Relaxed crystal structures

NdCu4Hg (F-43m), relaxed in r2SCAN:
{"group": "F-43m", "cell": {"a": 7.258}, "sites": [["Nd", "4a", 0, 0, 0], ["Cu", "16e", 0.6236, 0.6236, 0.6236], ["Hg", "4c", 0.25, 0.25, 0.25]]}

Cu4HgIn (F-43m), relaxed in r2SCAN:
{"group": "F-43m", "cell": {"a": 7.056}, "sites": [["In", "4a", 0, 0, 0], ["Cu", "16e", 0.6251, 0.6251, 0.6251], ["Hg", "4c", 0.25, 0.25, 0.25]]}

NdCu4Hg (F-43m), relaxed in PBEsol:
{"group": "F-43m", "cell": {"a": 7.199}, "sites": [["Nd", "4a", 0, 0, 0], ["Cu", "16e", 0.6237, 0.6237, 0.6237], ["Hg", "4c", 0.25, 0.25, 0.25]]}

Tm2Cu2Hg (P4/mbm), relaxed in r2SCAN:
{"group": "P4/mbm", "cell": {"a": 7.334, "c": 3.643}, "sites": [["Tm", "4g", 0.1752, 0.6752, 0], ["Cu", "4h", 0.381, 0.881, 0.5], ["Hg", "2b", 0, 0, 0.5]]}

Tm4CuAg3Hg2 (Amm2), relaxed in r2SCAN:
{"group": "Amm2", "cell": {"a": 3.713, "b": 10.789, "c": 10.842}, "sites": [["Tm", "2a", 0, 0, 0], ["Tm", "2a", 0, 0, 0.36], ["Tm", "4d", 0, 0.1671, 0.6617], ["Cu", "2b", 0.5, 0, 0.5504], ["Ag", "2b", 0.5, 0, 0.7955], ["Ag", "4e", 0.5, 0.1271, 0.1782], ["Hg", "4e", 0.5, 0.2479, 0.4263]]}

Cu2HgIn2 (P4/mbm), relaxed in r2SCAN:
{"group": "P4/mbm", "cell": {"a": 6.912, "c": 3.903}, "sites": [["In", "4g", 0.165, 0.665, 0], ["Cu", "4h", 0.3709, 0.8709, 0.5], ["Hg", "2b", 0, 0, 0.5]]}

Cu2HgO4 (I41/a), relaxed in r2SCAN:
{"group": "I4_1/a", "origin": 2, "cell": {"a": 5.762, "c": 9.348}, "sites": [["Cu", "8c", 0, 0, 0], ["Hg", "4b", 0, 0.25, 0.625], ["O", "16f", 0.1367, 0.0211, 0.824]]}

Cu2HgO4 (C2/m), relaxed in r2SCAN:
{"group": "C2/m", "cell": {"a": 12.027, "b": 5.213, "c": 3.441, "beta": 111.43}, "sites": [["Hg", "2a", 0, 0, 0], ["Cu", "4e", 0.25, 0.25, 0], ["O", "4i", 0.1361, 0, 0.7734], ["O", "4i", 0.3268, 0, 0.3612]]}

Cu2HgO4 (P-1), relaxed in r2SCAN:
{"group": "P-1", "cell": {"a": 3.569, "b": 5.407, "c": 6.467, "alpha": 115.37, "beta": 84.58, "gamma": 61.68}, "sites": [["Cu", "1a", 0, 0, 0], ["Cu", "1c", 0, 0.5, 0], ["Hg", "1b", 0, 0, 0.5], ["O", "2i", 0.7251, 0.9469, 0.2197], ["O", "2i", 0.6964, 0.4494, 0.2009]]}
